Relaxed structures from a DFT study of Au on Ni's site at the 1/2⟨110⟩ edge dislocation in Ni (Fm-3m)

They can include metastable forms and reference structures, such as a clean host or a free molecule. Learned potentials proposed many of the starting structures, and made any amorphous part.

The defect in the dipole's cell (AuNi743, net moment 477.4 μB), relaxed in RPBE with the first 506 atoms held:
744
Lattice="39.1815 0 0 0.065 24.6281 2.177 0 0 8.7077" pbc="T T T"
Ni 5.108 1.244 0.644
Ni 7.734 1.296 0.631
Ni 10.379 1.299 0.629
Ni 13.014 1.258 0.639
Ni 28.683 6.847 0.636
Ni 23.668 6.92 0.636
Ni 26.174 6.865 0.636
Ni 31.193 6.863 0.636
Ni 33.701 6.915 0.635
Ni 21.172 7.009 0.636
Ni 36.202 7.001 0.634
Ni 18.698 7.128 0.649
Ni 38.684 7.111 0.64
Ni 36.464 0.9 0.699
Ni 39.068 1.021 0.682
Ni 2.495 1.144 0.663
Ni 15.633 1.165 0.658
Ni 1.95 7.242 0.672
Ni 16.267 7.271 0.694
Ni 4.35 7.377 0.751
Ni 13.881 7.39 0.792
Ni 6.726 7.414 0.866
Ni 9.112 7.386 0.933
Ni 11.504 7.396 0.901
Ni 17.029 3.124 1.344
Ni 3.725 3.226 1.322
Ni 14.4 3.247 1.309
Ni 6.372 3.305 1.284
Ni 9.052 3.316 1.261
Ni 11.738 3.307 1.273
Ni 32.53 2.794 1.404
Ni 35.106 2.874 1.392
Ni 19.637 2.994 1.37
Ni 37.691 2.981 1.375
Ni 1.107 3.103 1.352
Ni 24.971 8.947 1.364
Ni 27.45 8.913 1.356
Ni 29.931 8.911 1.356
Ni 32.411 8.943 1.363
Ni 22.498 9.021 1.375
Ni 34.887 9.013 1.372
Ni 20.04 9.131 1.393
Ni 37.35 9.117 1.386
Ni 0.614 9.246 1.412
Ni 17.6 9.268 1.424
Ni 3.046 9.382 1.454
Ni 15.171 9.404 1.471
Ni 5.475 9.473 1.51
Ni 12.743 9.474 1.529
Ni 37.196 15.342 1.452
Ni 0.458 15.472 1.48
Ni 2.919 15.581 1.495
Ni 15.308 15.595 1.495
Ni 5.393 15.655 1.505
Ni 7.874 15.692 1.512
Ni 10.355 15.694 1.513
Ni 12.835 15.663 1.506
Ni 7.901 9.487 1.557
Ni 10.321 9.48 1.565
Ni 7.706 5.32 1.839
Ni 10.4 5.315 1.826
Ni 4.979 5.29 1.928
Ni 13.115 5.297 1.888
Ni 18.449 5.08 2.047
Ni 2.304 5.186 2.016
Ni 15.824 5.208 1.991
Ni 26.131 4.813 2.101
Ni 28.675 4.793 2.104
Ni 31.219 4.811 2.102
Ni 23.583 4.872 2.093
Ni 33.765 4.868 2.095
Ni 21.026 4.964 2.076
Ni 36.318 4.956 2.081
Ni 38.884 5.065 2.058
Ni 33.618 11.035 2.101
Ni 36.073 11.129 2.122
Ni 38.519 11.255 2.146
Ni 6.521 23.87 2.143
Ni 9.123 23.899 2.14
Ni 11.729 23.88 2.143
Ni 18.88 11.273 2.152
Ni 1.777 11.389 2.175
Ni 16.441 11.41 2.183
Ni 4.22 11.498 2.208
Ni 13.998 11.509 2.219
Ni 6.668 11.551 2.242
Ni 35.863 17.345 2.189
Ni 38.304 17.478 2.225
Ni 1.602 17.592 2.234
Ni 4.101 17.68 2.233
Ni 6.608 17.737 2.232
Ni 11.627 17.743 2.233
Ni 14.134 17.693 2.233
Ni 9.118 17.758 2.233
Ni 35.293 23.446 2.207
Ni 37.903 23.568 2.189
Ni 1.325 23.69 2.171
Ni 16.931 23.709 2.169
Ni 3.924 23.797 2.155
Ni 14.329 23.814 2.152
Ni 9.111 11.559 2.261
Ni 11.552 11.55 2.251
Ni 1.19 1.083 2.85
Ni 16.941 1.103 2.846
Ni 3.801 1.199 2.83
Ni 14.324 1.217 2.825
Ni 6.419 1.277 2.813
Ni 9.055 1.302 2.806
Ni 11.7 1.285 2.81
Ni 29.938 6.85 2.813
Ni 24.92 6.888 2.813
Ni 27.428 6.852 2.813
Ni 32.447 6.885 2.813
Ni 22.418 6.961 2.812
Ni 34.953 6.954 2.812
Ni 19.931 7.065 2.817
Ni 37.446 7.053 2.812
Ni 0.732 7.174 2.829
Ni 17.476 7.196 2.843
Ni 34.812 13.142 2.85
Ni 35.164 0.845 2.885
Ni 37.765 0.959 2.868
Ni 3.156 7.313 2.882
Ni 15.07 7.342 2.914
Ni 37.253 13.266 2.881
Ni 0.512 13.399 2.909
Ni 17.709 13.417 2.911
Ni 2.961 13.516 2.931
Ni 15.26 13.531 2.935
Ni 5.305 19.762 2.947
Ni 7.85 19.805 2.942
Ni 10.393 19.809 2.942
Ni 12.938 19.773 2.947
Ni 5.539 7.412 2.986
Ni 12.693 7.405 3.028
Ni 5.42 13.593 2.951
Ni 7.882 13.627 2.967
Ni 10.342 13.628 2.97
Ni 12.802 13.6 2.956
Ni 36.792 19.465 3.01
Ni 0.195 19.583 2.977
Ni 2.755 19.685 2.958
Ni 15.489 19.701 2.958
Ni 7.917 7.398 3.088
Ni 10.31 7.385 3.107
Ni 7.709 3.316 3.446
Ni 10.396 3.313 3.439
Ni 38.988 3.041 3.541
Ni 18.335 3.058 3.535
Ni 2.413 3.166 3.515
Ni 15.718 3.189 3.505
Ni 5.044 3.275 3.48
Ni 13.074 3.287 3.467
Ni 26.21 8.926 3.536
Ni 28.69 8.908 3.532
Ni 31.171 8.923 3.536
Ni 23.733 8.979 3.546
Ni 33.65 8.973 3.544
Ni 33.817 2.83 3.576
Ni 36.397 2.925 3.561
Ni 21.267 9.072 3.56
Ni 36.121 9.061 3.555
Ni 18.818 9.197 3.583
Ni 38.576 9.179 3.574
Ni 1.832 9.315 3.608
Ni 16.385 9.34 3.623
Ni 35.98 15.273 3.609
Ni 38.416 15.409 3.645
Ni 3.975 21.765 3.647
Ni 6.55 21.832 3.638
Ni 11.697 21.841 3.638
Ni 14.274 21.78 3.647
Ni 9.123 21.859 3.636
Ni 4.26 9.437 3.658
Ni 13.957 9.45 3.677
Ni 6.689 9.487 3.714
Ni 9.111 9.482 3.743
Ni 11.531 9.481 3.729
Ni 1.686 15.53 3.666
Ni 16.54 15.546 3.665
Ni 4.155 15.623 3.677
Ni 14.072 15.634 3.678
Ni 6.633 15.678 3.686
Ni 9.115 15.697 3.69
Ni 11.595 15.683 3.687
Ni 37.983 21.548 3.684
Ni 1.394 21.666 3.663
Ni 9.055 5.318 4.001
Ni 11.751 5.312 4.023
Ni 6.346 5.315 4.052
Ni 14.48 5.262 4.12
Ni 19.742 5.019 4.241
Ni 37.598 5.008 4.248
Ni 0.997 5.125 4.218
Ni 17.145 5.144 4.201
Ni 3.63 5.245 4.156
Ni 24.858 4.838 4.275
Ni 27.404 4.798 4.28
Ni 29.947 4.797 4.28
Ni 32.491 4.835 4.277
Ni 22.306 4.915 4.263
Ni 35.04 4.909 4.266
Ni 32.387 11.005 4.269
Ni 34.847 11.077 4.288
Ni 37.297 11.19 4.31
Ni 0.557 11.322 4.337
Ni 17.661 11.343 4.344
Ni 2.625 23.747 4.339
Ni 5.222 23.839 4.325
Ni 15.63 23.765 4.337
Ni 7.821 23.89 4.318
Ni 10.426 23.895 4.318
Ni 13.029 23.852 4.323
Ni 2.998 11.449 4.368
Ni 5.444 11.532 4.402
Ni 12.774 11.536 4.413
Ni 15.22 11.467 4.377
Ni 7.89 11.559 4.431
Ni 10.331 11.557 4.436
Ni 37.078 17.414 4.389
Ni 0.359 17.538 4.409
Ni 2.849 17.64 4.411
Ni 5.354 17.713 4.409
Ni 12.881 17.723 4.41
Ni 15.385 17.654 4.41
Ni 7.863 17.752 4.409
Ni 10.373 17.755 4.41
Ni 36.598 23.506 4.375
Ni 39.206 23.63 4.357
Ni 39.068 1.021 5.036
Ni 2.495 1.144 5.017
Ni 5.109 1.244 4.998
Ni 15.633 1.165 5.012
Ni 7.734 1.296 4.985
Ni 10.379 1.299 4.983
Ni 13.014 1.258 4.993
Ni 28.683 6.847 4.99
Ni 23.668 6.92 4.989
Ni 26.174 6.865 4.99
Ni 31.193 6.863 4.99
Ni 33.701 6.915 4.989
Ni 21.172 7.009 4.99
Ni 36.202 7.001 4.988
Ni 18.698 7.128 5.003
Ni 38.684 7.111 4.994
Ni 1.95 7.242 5.026
Ni 16.267 7.271 5.048
Ni 36.033 13.2 5.043
Ni 36.464 0.9 5.053
Ni 4.35 7.376 5.105
Ni 13.881 7.39 5.146
Ni 38.473 13.333 5.073
Ni 1.735 13.461 5.097
Ni 16.486 13.479 5.1
Ni 4.189 13.56 5.118
Ni 6.651 13.615 5.137
Ni 9.112 13.63 5.148
Ni 11.572 13.618 5.142
Ni 14.032 13.571 5.123
Ni 1.477 19.636 5.143
Ni 4.031 19.727 5.128
Ni 14.212 19.741 5.128
Ni 6.578 19.788 5.12
Ni 9.122 19.812 5.119
Ni 11.665 19.796 5.121
Ni 6.726 7.414 5.22
Ni 38.089 19.525 5.168
Ni 9.112 7.386 5.287
Ni 11.504 7.395 5.255
Ni 6.372 3.305 5.638
Ni 9.051 3.316 5.615
Ni 11.738 3.307 5.626
Ni 35.106 2.874 5.746
Ni 19.637 2.994 5.724
Ni 37.691 2.981 5.728
Ni 1.107 3.103 5.706
Ni 17.029 3.124 5.698
Ni 3.725 3.226 5.675
Ni 14.4 3.247 5.663
Ni 24.971 8.947 5.717
Ni 27.45 8.913 5.71
Ni 29.931 8.911 5.71
Ni 32.411 8.943 5.716
Ni 22.498 9.021 5.729
Ni 34.887 9.013 5.726
Ni 20.04 9.131 5.746
Ni 37.35 9.117 5.739
Ni 32.53 2.794 5.758
Ni 0.614 9.246 5.765
Ni 17.6 9.268 5.778
Ni 3.046 9.382 5.808
Ni 15.171 9.404 5.825
Ni 37.196 15.342 5.806
Ni 0.458 15.472 5.834
Ni 2.919 15.581 5.849
Ni 15.308 15.595 5.849
Ni 0.1 21.609 5.85
Ni 2.686 21.719 5.832
Ni 15.564 21.736 5.831
Ni 5.263 21.803 5.819
Ni 12.985 21.815 5.818
Ni 7.837 21.851 5.813
Ni 10.41 21.855 5.814
Ni 5.475 9.473 5.864
Ni 7.901 9.487 5.911
Ni 10.321 9.48 5.919
Ni 12.743 9.474 5.883
Ni 5.393 15.655 5.858
Ni 7.874 15.692 5.866
Ni 10.355 15.694 5.867
Ni 12.835 15.663 5.86
Ni 36.681 21.485 5.874
Ni 7.706 5.32 6.193
Ni 10.4 5.315 6.18
Ni 13.115 5.297 6.241
Ni 15.824 5.208 6.345
Ni 4.98 5.29 6.282
Ni 23.583 4.872 6.447
Ni 33.765 4.868 6.449
Ni 21.026 4.964 6.43
Ni 36.318 4.956 6.435
Ni 18.449 5.08 6.401
Ni 38.884 5.065 6.412
Ni 2.304 5.186 6.37
Ni 26.131 4.813 6.455
Ni 28.675 4.793 6.458
Ni 31.219 4.811 6.456
Ni 33.618 11.035 6.455
Ni 36.073 11.129 6.476
Ni 18.88 11.273 6.506
Ni 38.519 11.255 6.5
Ni 1.777 11.389 6.529
Ni 16.441 11.41 6.537
Ni 35.863 17.345 6.543
Ni 37.903 23.568 6.542
Ni 1.325 23.69 6.525
Ni 16.931 23.709 6.523
Ni 3.924 23.797 6.508
Ni 14.329 23.814 6.506
Ni 6.521 23.87 6.497
Ni 9.123 23.899 6.494
Ni 11.729 23.88 6.496
Ni 4.22 11.498 6.562
Ni 13.998 11.509 6.572
Ni 6.668 11.551 6.596
Ni 9.111 11.559 6.614
Ni 11.552 11.55 6.605
Ni 38.304 17.478 6.579
Ni 1.602 17.592 6.588
Ni 4.101 17.68 6.587
Ni 6.608 17.737 6.586
Ni 11.627 17.743 6.587
Ni 14.134 17.693 6.587
Ni 9.118 17.758 6.587
Ni 35.293 23.446 6.561
Ni 35.164 0.845 7.239
Ni 37.765 0.959 7.222
Ni 1.19 1.083 7.204
Ni 16.941 1.103 7.2
Ni 3.801 1.199 7.184
Ni 14.324 1.217 7.179
Ni 6.419 1.277 7.167
Ni 9.056 1.302 7.16
Ni 11.699 1.285 7.164
Ni 29.938 6.85 7.167
Ni 24.92 6.888 7.167
Ni 27.428 6.852 7.167
Ni 32.447 6.885 7.167
Ni 22.418 6.961 7.166
Ni 34.953 6.954 7.166
Ni 19.931 7.065 7.171
Ni 37.446 7.053 7.167
Ni 0.732 7.174 7.183
Ni 17.476 7.196 7.197
Ni 3.156 7.313 7.236
Ni 34.812 13.142 7.204
Ni 37.253 13.266 7.235
Ni 15.07 7.342 7.268
Ni 5.539 7.412 7.34
Ni 0.512 13.399 7.263
Ni 17.709 13.417 7.265
Ni 2.961 13.516 7.285
Ni 15.26 13.531 7.289
Ni 5.42 13.593 7.305
Ni 7.882 13.627 7.321
Ni 10.342 13.628 7.324
Ni 12.802 13.6 7.31
Ni 0.195 19.583 7.331
Ni 2.755 19.685 7.312
Ni 15.489 19.701 7.312
Ni 5.305 19.762 7.3
Ni 7.85 19.805 7.296
Ni 10.393 19.809 7.296
Ni 12.938 19.773 7.301
Ni 7.917 7.398 7.442
Ni 12.694 7.405 7.382
Ni 36.792 19.465 7.364
Ni 10.31 7.385 7.461
Ni 5.044 3.275 7.834
Ni 7.709 3.316 7.8
Ni 10.396 3.314 7.793
Ni 13.074 3.287 7.821
Ni 33.817 2.83 7.93
Ni 36.397 2.925 7.915
Ni 38.988 3.041 7.895
Ni 18.335 3.058 7.889
Ni 2.413 3.167 7.869
Ni 15.718 3.19 7.859
Ni 26.21 8.926 7.89
Ni 28.69 8.908 7.886
Ni 31.171 8.923 7.89
Ni 23.733 8.979 7.9
Ni 33.65 8.973 7.898
Ni 21.267 9.072 7.914
Ni 36.121 9.061 7.909
Ni 18.818 9.197 7.937
Ni 38.576 9.179 7.928
Ni 1.832 9.315 7.962
Ni 16.385 9.34 7.977
Ni 4.26 9.437 8.012
Ni 13.957 9.45 8.031
Ni 35.98 15.273 7.963
Ni 38.416 15.409 7.999
Ni 1.686 15.53 8.02
Ni 16.54 15.546 8.019
Ni 4.155 15.623 8.031
Ni 14.072 15.634 8.032
Ni 6.633 15.678 8.04
Ni 9.115 15.697 8.045
Ni 11.595 15.683 8.042
Ni 37.984 21.548 8.038
Ni 1.394 21.666 8.017
Ni 3.975 21.765 8.001
Ni 6.55 21.832 7.992
Ni 11.697 21.841 7.992
Ni 14.274 21.78 8.001
Ni 9.123 21.859 7.99
Ni 6.689 9.487 8.068
Ni 9.111 9.482 8.098
Ni 11.531 9.481 8.083
Ni 6.346 5.315 8.406
Ni 9.054 5.318 8.355
Ni 11.751 5.312 8.377
Ni 3.63 5.245 8.51
Ni 14.48 5.262 8.474
Ni 24.858 4.838 8.629
Ni 27.404 4.798 8.634
Ni 29.947 4.797 8.635
Ni 32.491 4.835 8.631
Ni 22.306 4.915 8.617
Ni 35.04 4.909 8.62
Ni 19.742 5.019 8.595
Ni 37.598 5.008 8.602
Ni 0.997 5.125 8.572
Ni 17.145 5.144 8.556
Ni 32.387 11.005 8.623
Ni 34.847 11.077 8.642
Ni 37.297 11.19 8.664
Ni 0.557 11.322 8.691
Ni 17.661 11.343 8.698
Ni 2.998 11.449 8.722
Ni 15.22 11.467 8.731
Ni 37.078 17.414 8.743
Ni 36.598 23.506 8.729
Ni 39.206 23.63 8.711
Ni 2.625 23.747 8.694
Ni 5.222 23.839 8.679
Ni 15.63 23.765 8.691
Ni 7.821 23.89 8.672
Ni 10.426 23.895 8.672
Ni 13.029 23.852 8.677
Ni 5.444 11.532 8.757
Ni 12.774 11.536 8.767
Ni 7.89 11.559 8.785
Ni 10.331 11.557 8.79
Ni 0.359 17.538 8.763
Ni 2.85 17.64 8.765
Ni 5.354 17.713 8.763
Ni 12.881 17.723 8.764
Ni 15.385 17.654 8.764
Ni 7.863 17.752 8.763
Ni 10.373 17.755 8.764
Ni 36.033 13.2 9.397
Ni 38.473 13.333 9.427
Ni 1.735 13.461 9.452
Ni 16.486 13.479 9.454
Ni 4.189 13.56 9.472
Ni 6.651 13.615 9.491
Ni 9.112 13.63 9.502
Ni 11.572 13.618 9.496
Ni 14.032 13.571 9.477
Ni 38.089 19.525 9.522
Ni 1.477 19.636 9.497
Ni 4.031 19.727 9.482
Ni 14.212 19.741 9.482
Ni 6.578 19.788 9.475
Ni 9.121 19.812 9.473
Ni 11.665 19.796 9.475
Ni 36.681 21.485 10.228
Ni 0.1 21.609 10.204
Ni 2.686 21.719 10.186
Ni 15.564 21.736 10.185
Ni 5.263 21.803 10.173
Ni 12.985 21.815 10.173
Ni 7.837 21.851 10.168
Ni 10.41 21.855 10.168
Ni 26.059 0.733 0.716
Ni 28.665 0.709 0.72
Ni 31.269 0.731 0.722
Ni 23.456 0.811 0.707
Ni 33.867 0.798 0.715
Ni 20.854 0.917 0.694
Ni 18.245 1.041 0.679
Ni 24.807 2.799 1.399
Ni 27.382 2.753 1.405
Ni 29.956 2.753 1.407
Ni 22.226 2.885 1.387
Ni 25.067 15.103 1.358
Ni 32.34 15.125 1.354
Ni 22.643 15.22 1.415
Ni 34.767 15.208 1.408
Ni 20.214 15.36 1.455
Ni 17.77 15.489 1.48
Ni 28.716 17.209 1.942
Ni 26.349 17.088 1.971
Ni 31.098 17.189 1.997
Ni 23.772 11.037 2.106
Ni 26.234 10.981 2.087
Ni 28.697 10.967 2.076
Ni 31.157 10.984 2.084
Ni 21.32 11.14 2.126
Ni 23.963 17.222 2.12
Ni 33.47 17.217 2.106
Ni 21.558 17.363 2.195
Ni 19.111 17.494 2.225
Ni 16.632 17.607 2.232
Ni 27.404 23.311 2.223
Ni 30.053 23.309 2.229
Ni 24.763 23.368 2.211
Ni 32.682 23.354 2.225
Ni 22.142 23.468 2.2
Ni 19.531 23.589 2.186
Ni 27.482 13.028 2.794
Ni 29.923 13.039 2.791
Ni 25.033 13.055 2.822
Ni 32.367 13.065 2.816
Ni 27.361 0.714 2.896
Ni 29.972 0.718 2.902
Ni 24.758 0.766 2.889
Ni 32.57 0.761 2.897
Ni 22.152 0.865 2.88
Ni 19.549 0.979 2.865
Ni 22.586 13.147 2.854
Ni 20.149 13.282 2.885
Ni 23.183 19.364 3.046
Ni 20.604 19.484 3.002
Ni 18.039 19.6 2.974
Ni 34.155 19.348 3.075
Au 25.983 19.292 3.171
Ni 28.791 19.287 3.216
Ni 31.449 19.289 3.175
Ni 26.287 15.084 3.512
Ni 28.707 15.109 3.483
Ni 31.127 15.112 3.505
Ni 28.669 2.747 3.583
Ni 23.518 2.838 3.571
Ni 26.095 2.771 3.579
Ni 31.243 2.77 3.584
Ni 20.931 2.94 3.557
Ni 23.852 15.145 3.564
Ni 33.553 15.156 3.559
Ni 21.428 15.288 3.613
Ni 18.993 15.426 3.646
Ni 32.748 21.325 3.745
Ni 35.376 21.424 3.711
Ni 22.032 21.451 3.706
Ni 19.436 21.57 3.682
Ni 16.851 21.685 3.663
Ni 27.453 21.345 3.789
Ni 30.093 21.299 3.772
Ni 24.622 21.394 3.751
Ni 27.521 17.182 4.146
Ni 29.907 17.2 4.136
Ni 32.283 17.188 4.227
Ni 25.003 11.003 4.274
Ni 27.466 10.972 4.257
Ni 29.926 10.974 4.255
Ni 22.545 11.084 4.293
Ni 20.099 11.205 4.316
Ni 25.124 17.107 4.273
Ni 22.757 17.29 4.34
Ni 34.661 17.275 4.331
Ni 20.337 17.43 4.391
Ni 17.874 17.553 4.407
Ni 26.081 23.328 4.394
Ni 28.747 23.321 4.413
Ni 31.376 23.33 4.408
Ni 23.436 23.426 4.39
Ni 33.989 23.396 4.393
Ni 20.831 23.531 4.372
Ni 18.228 23.651 4.355
Ni 20.853 0.917 5.049
Ni 18.245 1.041 5.033
Ni 26.258 13.039 4.985
Ni 28.701 13.037 4.966
Ni 31.144 13.048 4.978
Ni 23.809 13.094 5.017
Ni 33.59 13.096 5.01
Ni 21.368 13.214 5.047
Ni 26.059 0.729 5.067
Ni 28.662 0.703 5.073
Ni 31.271 0.732 5.078
Ni 23.459 0.805 5.059
Ni 33.867 0.798 5.069
Ni 18.93 13.351 5.076
Ni 16.761 19.653 5.142
Ni 21.911 19.422 5.203
Ni 35.484 19.404 5.213
Ni 19.32 19.543 5.163
Ni 32.807 19.307 5.303
Ni 24.547 19.296 5.351
Ni 27.444 19.279 5.443
Ni 30.1 19.283 5.385
Ni 22.227 2.883 5.74
Ni 25.07 15.106 5.726
Ni 27.495 15.108 5.671
Ni 29.916 15.11 5.666
Ni 32.339 15.124 5.707
Ni 24.807 2.798 5.752
Ni 27.381 2.751 5.758
Ni 29.954 2.751 5.76
Ni 22.642 15.216 5.768
Ni 34.766 15.208 5.762
Ni 20.213 15.359 5.809
Ni 17.769 15.489 5.834
Ni 18.144 21.628 5.849
Ni 26.026 21.28 5.915
Ni 31.423 21.3 5.939
Ni 23.344 21.386 5.9
Ni 34.065 21.367 5.904
Ni 20.735 21.508 5.87
Ni 28.758 21.297 5.958
Ni 28.716 17.202 6.301
Ni 26.234 10.984 6.442
Ni 28.696 10.97 6.43
Ni 31.157 10.984 6.437
Ni 26.326 17.191 6.358
Ni 31.097 17.188 6.351
Ni 23.773 11.038 6.46
Ni 21.321 11.142 6.48
Ni 23.945 17.206 6.482
Ni 33.47 17.217 6.46
Ni 21.552 17.362 6.549
Ni 19.53 23.59 6.541
Ni 19.109 17.494 6.579
Ni 16.631 17.607 6.586
Ni 27.401 23.301 6.57
Ni 30.061 23.314 6.59
Ni 24.767 23.355 6.559
Ni 32.684 23.355 6.58
Ni 22.138 23.468 6.558
Ni 27.481 13.038 7.148
Ni 29.923 13.038 7.145
Ni 27.361 0.712 7.248
Ni 24.759 0.764 7.241
Ni 22.157 0.858 7.231
Ni 19.55 0.977 7.218
Ni 25.033 13.062 7.179
Ni 32.367 13.065 7.17
Ni 22.588 13.15 7.209
Ni 20.15 13.283 7.239
Ni 29.966 0.71 7.252
Ni 32.568 0.759 7.251
Ni 18.039 19.6 7.328
Ni 34.156 19.348 7.429
Ni 23.218 19.358 7.414
Ni 20.607 19.483 7.355
Ni 25.998 19.288 7.539
Ni 31.45 19.287 7.529
Ni 28.762 19.282 7.569
Ni 28.71 15.107 7.837
Ni 28.668 2.746 7.936
Ni 23.518 2.837 7.924
Ni 26.095 2.77 7.933
Ni 31.241 2.767 7.936
Ni 20.933 2.937 7.909
Ni 26.286 15.107 7.867
Ni 31.128 15.112 7.859
Ni 23.855 15.156 7.924
Ni 33.553 15.156 7.912
Ni 21.43 15.29 7.968
Ni 18.994 15.426 8
Ni 19.438 21.569 8.036
Ni 16.852 21.685 8.016
Ni 24.682 21.326 8.067
Ni 27.385 21.282 8.101
Ni 30.087 21.291 8.128
Ni 32.747 21.324 8.099
Ni 22.041 21.445 8.059
Ni 35.376 21.424 8.065
Ni 27.522 17.192 8.48
Ni 29.909 17.2 8.49
Ni 25.003 11.003 8.627
Ni 27.466 10.972 8.61
Ni 29.928 10.971 8.608
Ni 22.545 11.084 8.646
Ni 25.143 17.184 8.587
Ni 32.283 17.187 8.581
Ni 20.099 11.206 8.669
Ni 22.761 17.29 8.699
Ni 34.661 17.275 8.685
Ni 20.338 17.431 8.745
Ni 26.082 23.327 8.739
Ni 23.456 23.406 8.733
Ni 33.989 23.396 8.748
Ni 20.836 23.527 8.725
Ni 18.229 23.651 8.709
Ni 17.874 17.553 8.761
Ni 28.725 23.299 8.756
Ni 31.372 23.326 8.762
Ni 26.258 13.037 9.335
Ni 28.705 13.029 9.317
Ni 31.145 13.047 9.332
Ni 23.808 13.094 9.37
Ni 33.591 13.096 9.364
Ni 21.368 13.215 9.401
Ni 18.93 13.351 9.43
Ni 19.318 19.543 9.516
Ni 16.76 19.653 9.495
Ni 24.521 19.313 9.581
Ni 21.901 19.423 9.551
Ni 35.484 19.404 9.567
Ni 27.436 19.282 9.683
Ni 30.097 19.284 9.733
Ni 32.807 19.307 9.657
Ni 27.508 15.08 10.016
Ni 29.92 15.11 10.019
Ni 26.024 21.335 10.226
Ni 23.354 21.39 10.243
Ni 20.736 21.508 10.224
Ni 18.143 21.628 10.202
Ni 28.737 21.291 10.299
Ni 31.421 21.299 10.292
Ni 34.065 21.367 10.258
